Relaxed structures from a DFT study of a Ge dangling bond (backed by three Ge) near the interface of GeO2 on Ge(001)

They can include metastable forms and reference structures, such as a clean host or a free molecule. Learned potentials proposed many of the starting structures, and made any amorphous part.

A reaction's end (Ge124H7O64, net moment 1 μB), relaxed in r2SCAN:
195
Lattice="11.3532 0 0 0 11.3532 0 0.4811 -0.3806 28.5721" pbc="T T T"
O 4.998 4.953 0.114
O 5.823 0.574 0.618
O 3.153 2.893 0.787
O 8.578 8.231 0.793
H 11.127 5.462 1.012
Ge 3.748 9.184 1.202
Ge 1.921 7.414 1.303
Ge 9.731 9.504 1.322
Ge 7.23 1.387 1.358
Ge 1.999 1.699 1.467
Ge 4.271 4.086 1.498
Ge 10.183 4.388 1.547
Ge 7.463 7.139 1.709
Ge 0.157 8.44 2.679
Ge 5.665 8.434 2.722
Ge 8.6 11.213 2.685
Ge 3.125 11.256 2.701
Ge 0.185 2.781 2.762
Ge 5.909 2.844 2.825
Ge 2.905 5.648 2.755
Ge 8.754 5.622 3.06
Ge 10.075 1.296 4.098
Ge 1.549 9.939 4.116
Ge 7.139 9.873 4.142
Ge 4.479 1.341 4.189
Ge 1.537 4.222 4.221
Ge 4.378 6.98 4.219
Ge 7.249 4.205 4.326
Ge 10.205 7.093 4.297
Ge 0.117 -0.071 5.584
Ge 5.843 -0.057 5.647
Ge 8.699 2.719 5.605
Ge 3.016 2.785 5.571
Ge 2.954 8.468 5.562
Ge 8.641 8.497 5.57
Ge 0.196 5.625 5.702
Ge 5.789 5.607 5.683
Ge 1.565 1.361 6.973
Ge 10.093 4.17 7.035
Ge 7.251 7.061 7.011
Ge 4.393 9.86 7.01
Ge 10.055 9.884 7.039
Ge 7.28 1.335 7.059
Ge 4.39 4.169 7.078
Ge 1.61 7.051 7.074
Ge 2.969 -0.064 8.398
Ge 0.174 2.761 8.441
Ge 8.653 5.613 8.409
Ge 11.488 8.447 8.443
Ge 5.826 8.454 8.441
Ge 8.673 -0.067 8.499
Ge 5.84 2.751 8.455
Ge 3.004 5.617 8.497
Ge 4.387 1.331 9.842
Ge 7.256 4.205 9.842
Ge 1.58 9.864 9.834
Ge 10.121 1.351 9.887
Ge 1.571 4.174 9.891
Ge 4.443 7.03 9.895
Ge 10.066 7.009 9.855
Ge 7.231 9.861 9.895
Ge 8.697 2.818 11.249
Ge 0.191 -0.098 11.278
Ge 5.765 -0.086 11.282
Ge 3.01 2.748 11.299
Ge 5.843 5.578 11.297
Ge 11.482 5.594 11.28
Ge 8.655 8.42 11.294
Ge 3.008 8.472 11.27
Ge 7.196 1.419 12.572
Ge 1.58 7.031 12.639
Ge 1.622 1.284 12.717
Ge 4.416 4.177 12.737
Ge 10.095 4.187 12.746
Ge 7.232 6.995 12.727
Ge 10.123 9.833 12.679
Ge 4.375 9.864 12.776
Ge 8.618 -0.014 13.881
Ge 5.846 2.743 14.144
Ge 11.564 2.708 14.082
Ge 2.957 5.622 14.086
Ge 5.778 8.392 14.146
Ge 11.575 8.405 14.127
Ge 8.672 5.625 14.165
Ge 2.986 -0.088 14.276
Ge 7.315 9.88 15.312
Ge 10.061 1.261 15.364
Ge 1.624 4.133 15.497
Ge 7.255 4.182 15.569
Ge 4.273 7.034 15.615
Ge 10.178 6.978 15.568
Ge 4.523 1.281 15.656
Ge 1.554 9.796 15.723
Ge 9.161 8.956 16.573
Ge 10.882 10.777 16.718
Ge 8.944 2.891 16.779
Ge 6.028 -0.215 16.905
Ge 3.337 3.05 16.918
Ge 11.349 5.275 16.897
Ge 5.632 5.469 16.887
O 10.098 4.098 17.328
Ge 2.954 8.415 17.269
O 4.477 4.276 17.544
H 6.908 0.63 17.823
H 0.578 5.638 18.244
O 6.39 6.429 18.188
O 8.4 8.832 18.187
O 10.791 0.165 18.346
O 8.465 2.148 18.326
O 2.536 2.456 18.388
Ge 4.713 9.717 18.388
O 2.093 7.446 18.567
O 3.963 11.075 19.252
O 10.681 7.5 19.355
O 6.734 3.879 19.565
Ge 9.192 8.397 19.677
O 5.5 8.731 19.656
O 1.104 9.754 19.701
Ge 8.245 3.001 19.823
Ge 6.355 7.207 19.756
Ge 0.967 8.014 19.791
Ge 11.059 10.795 19.901
Ge 2.612 2.941 20.06
O 9.625 3.997 20.185
O 3.848 4.141 20.328
O 1.124 3.75 20.449
O 7.958 7.458 20.462
O 9.707 9.847 20.525
Ge 5.513 4.388 20.731
Ge 3.974 0.216 20.912
O 5.642 6.118 20.946
O 11.456 0.748 20.953
O 2.849 1.535 21.068
O 8.048 1.891 21.16
Ge 10.965 3.884 21.295
O 5.599 0.684 21.354
O 1.294 7.576 21.457
O 3.518 10.204 21.894
Ge 6.585 1.894 22.124
O 10.901 5.427 22.068
O 5.897 3.508 22.201
Ge 11.201 1.089 22.643
O 10.716 2.762 22.605
O 5.711 8.386 22.625
Ge 0.466 6.715 22.745
O 9.971 0.038 23.24
Ge 4.44 9.487 23.179
O 3.431 2.692 23.647
O 10.51 7.553 23.602
O 1.248 0.893 23.677
O 7.74 6.42 23.749
O 7.011 1.49 23.753
O 1.745 6.207 23.842
Ge 6.154 7.181 23.843
H 3.945 3.396 24.06
O 4.707 6.151 24.065
O 3.241 8.625 24.119
O 5.05 10.796 24.162
Ge 3.178 6.935 24.543
Ge 2.099 2.104 24.606
Ge 9.309 6.712 24.589
Ge 6.579 0.077 24.674
O 7.953 10.334 24.71
Ge 9.545 -0.249 24.918
O 1.027 3.453 24.897
O 10.064 5.205 25.071
O 6.108 8.243 25.25
O 10.662 9.901 25.495
H 9.496 0.994 25.778
Ge 11.235 4.23 25.945
O 2.787 1.322 26.007
O 8.888 7.704 25.99
O 6.393 0.668 26.311
O 2.979 6.788 26.295
Ge 7.273 8.09 26.535
O 1.817 9.948 26.726
O 10.368 2.949 26.773
O 11.662 7.658 26.886
Ge 11.514 9.398 26.91
Ge 2.68 0.042 27.174
O 0.844 5.032 27.172
H 3.928 7.777 27.232
O 6.625 6.618 27.283
Ge 1.598 6.594 27.457
O 7.06 9.496 27.552
O 4.25 10.728 27.598
Ge 5.994 10.925 27.602
O 8.121 4.276 27.661
H 5.326 7.312 27.775
O 4.635 8.03 27.879
Ge 9.394 3.187 28.229
O 10.726 9.915 28.384
O 1.794 0.653 28.548
O 8.647 1.618 28.546
Ge 7.047 5.381 28.497

A reaction's end (Ge124H7O64, net moment 1 μB), relaxed in r2SCAN:
195
Lattice="11.3532 0 0 0 11.3532 0 0.4811 -0.3806 28.5721" pbc="T T T"
O 4.939 5.036 0.217
O 5.86 0.285 0.621
O 8.67 8.272 0.817
O 3.151 2.954 0.858
H 11.122 5.407 0.908
Ge 7.152 1.297 1.29
Ge 1.938 1.774 1.43
Ge 2.066 7.481 1.423
Ge 9.901 9.459 1.38
Ge 10.168 4.381 1.524
Ge 4.273 4.121 1.598
Ge 7.521 7.2 1.718
Ge 3.878 9.24 1.67
Ge 8.679 11.238 2.633
Ge 3.04 11.31 2.716
Ge 0.194 2.832 2.807
Ge 5.921 2.793 2.817
Ge 0.241 8.404 2.819
Ge 2.975 5.7 2.892
Ge 5.823 8.436 2.955
Ge 8.786 5.639 3.055
Ge 10.11 1.306 4.12
Ge 4.493 1.321 4.2
Ge 1.577 9.945 4.21
Ge 7.291 9.926 4.224
Ge 1.577 4.241 4.279
Ge 7.289 4.179 4.309
Ge 4.475 6.962 4.361
Ge 10.24 7.057 4.368
Ge 0.155 -0.041 5.642
Ge 8.738 2.723 5.627
Ge 3.046 2.766 5.604
Ge 3.016 8.478 5.634
Ge 8.72 8.495 5.647
Ge 5.891 -0.048 5.677
Ge 0.229 5.605 5.776
Ge 5.882 5.565 5.755
Ge 1.604 1.371 7.036
Ge 7.313 1.353 7.093
Ge 4.436 4.146 7.113
Ge 10.124 4.154 7.091
Ge 1.65 7.052 7.121
Ge 7.315 7.052 7.071
Ge 4.453 9.867 7.063
Ge 10.118 9.889 7.097
Ge 3.017 -0.062 8.445
Ge 8.707 -0.064 8.53
Ge 5.878 2.748 8.508
Ge 0.207 2.759 8.499
Ge 3.048 5.605 8.527
Ge 8.708 5.609 8.469
Ge 0.188 8.45 8.5
Ge 5.872 8.443 8.487
Ge 4.427 1.329 9.891
Ge 10.152 1.345 9.933
Ge 1.608 4.177 9.932
Ge 7.293 4.207 9.889
Ge 4.481 7.02 9.933
Ge 10.117 7.007 9.905
Ge 1.629 9.866 9.885
Ge 7.273 9.856 9.93
Ge 0.221 -0.105 11.322
Ge 5.807 -0.092 11.318
Ge 3.038 2.744 11.336
Ge 8.732 2.818 11.291
Ge 5.876 5.574 11.343
Ge 11.528 5.594 11.329
Ge 8.693 8.414 11.329
Ge 3.046 8.461 11.311
Ge 7.233 1.416 12.607
Ge 1.615 7.031 12.689
Ge 10.15 9.822 12.72
Ge 1.644 1.287 12.755
Ge 4.439 4.171 12.771
Ge 10.132 4.186 12.788
Ge 7.276 6.99 12.763
Ge 4.414 9.858 12.804
Ge 8.65 -0.018 13.919
Ge 11.587 2.706 14.131
Ge 2.985 5.613 14.128
Ge 5.868 2.734 14.166
Ge 8.711 5.623 14.212
Ge 5.821 8.389 14.17
Ge 11.589 8.392 14.17
Ge 3.012 -0.095 14.295
Ge 7.337 9.883 15.346
Ge 10.078 1.256 15.412
Ge 1.639 4.137 15.545
Ge 7.271 4.174 15.585
Ge 4.319 7.034 15.626
Ge 10.202 6.974 15.643
Ge 4.544 1.273 15.673
Ge 1.565 9.8 15.731
Ge 9.188 8.979 16.613
Ge 8.917 2.858 16.816
Ge 10.922 10.794 16.774
Ge 3.364 3.04 16.93
Ge 5.663 5.463 16.905
Ge 6.018 11.117 16.935
Ge 11.346 5.236 16.968
Ge 2.949 8.383 17.23
O 10.081 4.059 17.345
O 4.511 4.262 17.546
H 6.876 0.592 17.886
O 6.449 6.37 18.231
O 8.395 8.9 18.218
H 0.548 5.496 18.349
O 10.874 0.175 18.416
O 8.396 2.107 18.352
O 2.595 2.437 18.415
O 2.066 7.307 18.424
Ge 4.659 9.702 18.384
O 10.627 7.439 19.272
O 3.913 11.06 19.265
O 1.154 9.597 19.529
O 6.668 3.828 19.613
O 5.451 8.688 19.623
Ge 0.947 7.87 19.659
Ge 9.209 8.417 19.681
Ge 6.378 7.216 19.759
Ge 8.178 2.947 19.86
Ge 11.207 10.709 19.915
Ge 2.65 2.997 20.062
O 9.596 3.901 20.165
O 3.78 4.319 20.284
O 1.092 3.661 20.44
O 7.961 7.516 20.481
O 9.83 9.807 20.555
Ge 5.452 4.399 20.751
Ge 3.981 0.205 20.921
O 0.481 0.492 21.041
O 5.745 6.115 21.002
O 3.105 1.696 21.134
O 7.979 1.897 21.247
Ge 10.925 3.738 21.282
O 1.253 7.407 21.321
O 5.637 0.52 21.403
O 3.429 10.249 21.925
O 10.828 5.269 22.076
Ge 6.493 1.836 22.165
O 5.667 3.399 22.18
O 5.686 8.469 22.443
O 10.641 2.499 22.466
Ge 0.391 6.615 22.631
Ge 11.457 0.966 22.682
Ge 4.402 9.468 23.146
O 10.426 -0.222 23.4
O 7.709 6.364 23.356
Ge 6.12 7.089 23.453
O 10.449 7.48 23.474
O 1.603 1.09 23.561
H 4.071 3.275 23.571
O 4.7 6.008 23.559
O 1.662 6.111 23.725
O 3.187 3.57 23.829
O 6.721 1.568 23.856
O 3.219 8.454 23.956
Ge 3.218 6.728 24.174
Ge 9.181 6.598 24.343
O 4.978 10.674 24.259
O 7.909 10.463 24.43
Ge 2.118 2.422 24.582
Ge 6.478 0.075 24.755
O 0.673 3.353 24.795
O 9.795 5.044 24.831
Ge 9.488 -0.22 24.893
O 5.962 7.899 25.018
H 9.397 1.151 25.527
Ge 10.987 4.251 25.839
O 8.707 7.448 25.806
O 2.891 1.754 25.996
O 3.138 6.373 25.959
O 10.124 9.91 25.965
O 0.739 7.925 26.342
Ge 7.117 7.945 26.317
O 1.491 10.637 26.273
O 6.248 0.545 26.407
H 4.012 6.308 26.379
O 10.192 3.003 26.778
Ge 11.589 9.538 26.803
O 0.541 5.252 26.936
Ge 2.572 0.407 27.061
O 7.035 9.498 27.065
Ge 1.555 6.664 27.303
O 6.353 6.765 27.401
O 4.017 -0.348 27.639
Ge 5.773 10.674 27.631
O 8.039 4.418 27.708
Ge 9.255 3.24 28.246
H 5.521 8.148 28.302
O 1.67 0.935 28.473
O 8.476 1.677 28.499
Ge 6.942 5.516 28.534
O 5.004 8.953 28.514
O 11.326 9.597 28.539

A reaction's end (Ge124H7O64, net moment 1 μB), relaxed in r2SCAN:
195
Lattice="11.3532 0 0 0 11.3532 0 0.4811 -0.3806 28.5721" pbc="T T T"
O 5.003 4.933 0.137
O 5.825 0.387 0.647
O 3.176 2.895 0.783
O 8.624 8.252 0.771
H 11.175 5.396 0.976
Ge 1.73 7.164 1.206
Ge 7.186 1.316 1.327
Ge 9.781 9.508 1.32
Ge 1.986 1.739 1.438
Ge 4.301 4.069 1.513
Ge 10.202 4.338 1.514
H 2.942 8.39 1.454
Ge 7.519 7.135 1.659
Ge 4.216 9.496 1.738
Ge 0.173 8.396 2.668
Ge 8.65 11.223 2.679
Ge 3.095 0.024 2.799
Ge 0.214 2.789 2.789
Ge 5.937 2.812 2.819
Ge 2.939 5.631 2.759
Ge 8.797 5.609 3.019
Ge 5.941 8.399 2.994
Ge 10.118 1.286 4.114
Ge 1.583 9.887 4.117
Ge 1.587 4.216 4.247
Ge 4.54 1.371 4.255
Ge 7.297 4.188 4.303
Ge 4.413 6.959 4.255
Ge 10.233 7.065 4.306
Ge 7.324 9.92 4.291
Ge 8.744 2.717 5.615
Ge 3.059 2.787 5.62
Ge 3.004 8.46 5.593
Ge 0.171 11.261 5.59
Ge 5.9 -0.05 5.705
Ge 0.237 5.615 5.718
Ge 5.84 5.575 5.694
Ge 8.753 8.479 5.661
Ge 1.606 1.345 6.995
Ge 7.294 7.043 7.034
Ge 4.441 9.853 7.043
Ge 7.334 1.35 7.099
Ge 4.446 4.163 7.114
Ge 10.135 4.162 7.055
Ge 1.651 7.039 7.098
Ge 10.148 9.876 7.097
Ge 3.013 -0.071 8.427
Ge 8.697 5.601 8.434
Ge 8.729 -0.072 8.523
Ge 0.212 2.748 8.461
Ge 5.89 2.751 8.499
Ge 3.051 5.611 8.522
Ge 0.206 8.437 8.495
Ge 5.872 8.438 8.467
Ge 4.429 1.325 9.87
Ge 10.166 1.344 9.918
Ge 1.613 4.164 9.91
Ge 7.304 4.204 9.879
Ge 4.486 7.023 9.924
Ge 10.11 7 9.881
Ge 1.638 9.858 9.878
Ge 7.279 9.852 9.914
Ge 0.232 -0.107 11.31
Ge 5.809 -0.095 11.301
Ge 3.047 2.74 11.326
Ge 8.741 2.81 11.278
Ge 5.884 5.574 11.328
Ge 11.523 5.582 11.303
Ge 8.697 8.411 11.32
Ge 3.058 8.464 11.305
Ge 7.236 1.411 12.593
Ge 1.656 1.279 12.748
Ge 1.617 7.024 12.661
Ge 10.16 9.824 12.71
Ge 4.453 4.171 12.761
Ge 10.135 4.179 12.774
Ge 7.273 6.991 12.755
Ge 4.42 9.859 12.802
Ge 8.649 -0.023 13.908
Ge 0.239 2.699 14.114
Ge 2.989 5.615 14.107
Ge 5.886 2.735 14.162
Ge 8.71 5.615 14.192
Ge 0.256 8.392 14.154
Ge 5.816 8.386 14.172
Ge 3.023 -0.096 14.299
Ge 7.343 9.874 15.341
Ge 10.08 1.256 15.397
Ge 1.652 4.129 15.517
Ge 7.289 4.174 15.593
Ge 4.304 7.031 15.631
Ge 10.213 6.964 15.601
Ge 4.561 1.277 15.67
Ge 1.584 9.79 15.744
Ge 9.191 8.945 16.594
Ge 10.908 10.769 16.737
Ge 8.957 2.873 16.828
Ge 6.048 -0.223 16.93
Ge 3.369 3.042 16.921
Ge 11.376 5.253 16.932
Ge 5.661 5.465 16.898
Ge 2.976 8.404 17.286
O 10.136 4.063 17.355
O 4.497 4.278 17.547
H 6.932 0.62 17.845
O 6.419 6.433 18.189
O 8.421 8.827 18.201
H 0.612 5.605 18.276
O 10.788 0.158 18.36
O 8.441 2.144 18.367
O 2.574 2.424 18.377
Ge 4.716 9.725 18.412
O 2.108 7.411 18.554
O 10.687 7.467 19.339
O 3.957 11.073 19.276
O 6.671 3.865 19.568
O 1.112 9.718 19.63
Ge 9.209 8.373 19.69
O 5.525 8.739 19.656
Ge 6.364 7.209 19.76
Ge 0.974 7.981 19.776
Ge 8.181 2.997 19.865
Ge 11.084 10.766 19.904
Ge 2.587 2.944 20.043
O 9.554 4.008 20.2
O 1.05 3.695 20.347
O 3.781 4.188 20.311
O 7.966 7.444 20.47
O 9.742 9.814 20.539
Ge 5.451 4.404 20.727
Ge 3.939 0.218 20.938
O 5.612 6.133 20.931
O 11.529 0.693 20.959
O 2.844 1.563 21.074
O 7.976 1.915 21.221
Ge 10.931 3.862 21.261
O 5.559 0.683 21.395
O 1.285 7.578 21.449
O 3.434 10.222 21.915
O 10.921 5.409 22.016
Ge 6.503 1.922 22.179
O 5.816 3.538 22.202
O 10.681 2.719 22.548
Ge 11.234 1.068 22.636
O 5.61 8.423 22.605
Ge 0.442 6.708 22.728
O 10.039 -0.022 23.222
Ge 4.352 9.508 23.213
O 10.45 7.524 23.543
O 3.365 2.852 23.593
O 7.655 6.439 23.618
O 1.289 0.947 23.668
O 6.843 1.575 23.838
Ge 6.079 7.199 23.792
O 1.693 6.219 23.852
H 3.925 3.509 24.024
O 4.65 6.146 24.004
O 3.177 8.617 24.158
O 4.935 10.832 24.19
Ge 9.214 6.672 24.482
O 7.848 10.389 24.498
Ge 2.061 2.232 24.566
Ge 3.146 6.918 24.558
Ge 6.473 0.103 24.716
O 0.897 3.508 24.799
Ge 9.427 -0.248 24.854
O 9.907 5.12 24.913
O 6.058 8.237 25.214
O 10.383 9.845 25.576
H 9.369 1.02 25.676
Ge 11.081 4.226 25.851
O 8.821 7.564 25.935
O 2.719 1.605 26.053
O 2.983 6.658 26.291
O 6.345 0.577 26.386
Ge 7.228 8.029 26.497
O 1.646 10.263 26.459
O 10.27 2.933 26.727
O 11.746 7.774 26.793
Ge 11.481 9.496 26.853
Ge 2.615 0.213 27.084
O 0.615 5.09 27.089
O 6.504 6.621 27.242
Ge 1.544 6.562 27.329
O 7.284 9.571 27.297
O 4.144 10.849 27.469
Ge 5.93 10.723 27.62
O 8.127 4.348 27.715
H 4.383 8.781 28.017
Ge 9.343 3.175 28.21
O 10.862 9.935 28.436
O 1.764 0.691 28.545
O 8.562 1.62 28.529
Ge 6.978 5.46 28.452
O 5.179 8.94 28.546

A reaction's end (Ge124H7O64, net moment 1 μB), relaxed in r2SCAN:
195
Lattice="11.3532 0 0 0 11.3532 0 0.4811 -0.3806 28.5721" pbc="T T T"
O 4.956 4.953 0.114
O 5.881 0.276 0.653
O 3.058 2.968 0.83
O 8.582 8.235 0.809
H 11.085 5.435 0.984
Ge 7.176 1.306 1.253
Ge 1.991 7.436 1.27
Ge 9.757 9.492 1.319
Ge 1.875 1.767 1.415
Ge 4.258 4.09 1.507
Ge 10.126 4.379 1.529
Ge 3.805 9.212 1.533
Ge 7.45 7.142 1.699
Ge 8.622 11.236 2.645
Ge 0.179 8.412 2.663
Ge 2.987 11.274 2.657
Ge 0.139 2.816 2.796
Ge 5.896 2.779 2.76
Ge 2.941 5.681 2.769
Ge 5.734 8.409 2.877
Ge 8.726 5.616 3.054
Ge 4.461 1.297 4.13
Ge 10.064 1.292 4.109
Ge 1.516 9.911 4.136
Ge 1.539 4.25 4.211
Ge 7.199 9.912 4.171
Ge 7.223 4.162 4.286
Ge 4.388 6.958 4.293
Ge 10.209 7.068 4.282
Ge 3.007 2.758 5.531
Ge 0.111 -0.074 5.595
Ge 5.833 -0.059 5.641
Ge 8.683 2.712 5.603
Ge 2.95 8.464 5.592
Ge 8.669 8.488 5.574
Ge 0.191 5.618 5.71
Ge 5.803 5.56 5.7
Ge 1.568 1.356 6.971
Ge 10.087 4.158 7.034
Ge 7.265 7.042 7.004
Ge 4.399 9.856 7.019
Ge 7.265 1.334 7.061
Ge 4.384 4.129 7.068
Ge 1.599 7.04 7.088
Ge 10.063 9.87 7.051
Ge 2.975 -0.066 8.404
Ge 0.171 2.75 8.44
Ge 8.661 5.603 8.416
Ge 5.835 8.435 8.437
Ge 8.665 -0.079 8.494
Ge 5.835 2.739 8.47
Ge 3.002 5.589 8.489
Ge 11.49 8.438 8.463
Ge 7.257 4.197 9.846
Ge 1.587 9.858 9.84
Ge 4.387 1.32 9.857
Ge 10.119 1.337 9.885
Ge 1.569 4.159 9.895
Ge 4.448 7.007 9.886
Ge 10.067 6.997 9.868
Ge 7.234 9.843 9.897
Ge 8.699 2.806 11.249
Ge 0.191 -0.108 11.282
Ge 5.771 -0.101 11.285
Ge 3.008 2.738 11.31
Ge 5.845 5.568 11.303
Ge 11.486 5.581 11.288
Ge 8.657 8.407 11.306
Ge 3.014 8.453 11.264
Ge 7.202 1.405 12.575
Ge 1.587 7.018 12.643
Ge 1.618 1.275 12.726
Ge 4.42 4.166 12.745
Ge 7.235 6.98 12.737
Ge 10.129 9.822 12.687
Ge 10.097 4.172 12.752
Ge 4.381 9.847 12.774
Ge 8.626 -0.023 13.889
Ge 5.855 2.73 14.147
Ge 11.56 2.696 14.097
Ge 2.962 5.612 14.096
Ge 11.582 8.392 14.133
Ge 8.675 5.606 14.176
Ge 5.781 8.378 14.152
Ge 2.989 -0.102 14.274
Ge 7.322 9.866 15.313
Ge 10.057 1.251 15.385
Ge 1.627 4.121 15.505
Ge 7.263 4.16 15.586
Ge 4.279 7.025 15.624
Ge 10.185 6.962 15.575
Ge 4.528 1.268 15.653
Ge 1.559 9.787 15.726
Ge 9.169 8.942 16.578
Ge 10.887 10.764 16.727
Ge 8.943 2.87 16.824
Ge 6.038 -0.223 16.9
Ge 3.343 3.033 16.921
Ge 11.353 5.26 16.912
Ge 5.639 5.455 16.89
O 10.108 4.078 17.343
Ge 2.965 8.417 17.273
O 4.478 4.266 17.542
H 6.921 0.631 17.806
O 6.411 6.404 18.186
O 8.409 8.819 18.189
H 0.583 5.632 18.254
O 10.788 0.154 18.351
O 8.467 2.129 18.372
O 2.55 2.43 18.386
Ge 4.728 9.715 18.391
O 2.098 7.45 18.559
O 4.002 11.079 19.257
O 10.697 7.502 19.351
O 6.714 3.842 19.585
O 5.517 8.713 19.639
Ge 9.203 8.386 19.683
O 1.109 9.761 19.698
Ge 6.367 7.188 19.753
Ge 0.981 8.02 19.794
Ge 8.226 2.977 19.875
Ge 11.059 10.793 19.913
Ge 2.605 2.918 20.061
O 9.6 3.992 20.206
O 3.836 4.122 20.333
O 1.101 3.715 20.407
O 7.97 7.437 20.457
O 9.71 9.838 20.53
Ge 5.499 4.372 20.749
Ge 3.978 0.205 20.924
O 5.643 6.104 20.939
O 11.439 0.751 20.961
O 2.826 1.503 21.058
O 8.031 1.896 21.237
Ge 10.963 3.885 21.289
O 5.586 0.707 21.382
O 1.329 7.585 21.451
O 3.523 10.173 21.876
O 10.938 5.447 22.02
Ge 6.56 1.9 22.199
O 5.886 3.525 22.234
O 10.717 2.776 22.606
O 5.727 8.371 22.564
Ge 11.207 1.104 22.656
Ge 0.507 6.713 22.739
Ge 4.457 9.452 23.154
O 10.003 0.036 23.267
O 3.376 2.819 23.54
O 7.779 6.396 23.638
O 10.539 7.549 23.579
O 1.268 0.951 23.673
O 1.782 6.196 23.827
Ge 6.186 7.139 23.752
O 6.914 1.526 23.851
H 3.949 3.475 23.955
O 4.748 6.1 23.967
O 3.289 8.576 24.12
O 5.038 10.771 24.137
Ge 9.323 6.676 24.522
Ge 3.244 6.878 24.531
Ge 2.1 2.21 24.558
O 7.927 10.369 24.641
Ge 6.531 0.075 24.759
Ge 9.511 -0.248 24.93
O 1.006 3.519 24.898
O 10.089 5.179 24.995
O 6.16 8.175 25.172
O 10.553 9.851 25.549
H 9.479 0.995 25.792
O 2.826 1.508 25.972
Ge 11.24 4.288 25.968
O 8.884 7.538 25.99
H 4.862 9.809 26.2
O 3.118 6.637 26.264
O 6.247 0.54 26.406
Ge 7.297 8.056 26.492
O 1.789 10.201 26.621
O 10.34 3.024 26.794
O 0.513 7.753 26.82
Ge 11.575 9.469 26.886
Ge 2.592 0.291 27.184
O 0.827 5.123 27.197
Ge 1.744 6.626 27.385
O 6.456 6.794 27.414
O 7.239 9.545 27.364
O 8.087 4.408 27.642
Ge 5.799 10.666 27.643
O 4.096 -0.103 27.945
H 5.386 8.086 28.146
Ge 9.299 3.237 28.202
O 4.919 8.92 28.387
O 10.837 9.895 28.419
O 1.574 0.911 28.478
O 8.506 1.677 28.453
Ge 6.95 5.464 28.478
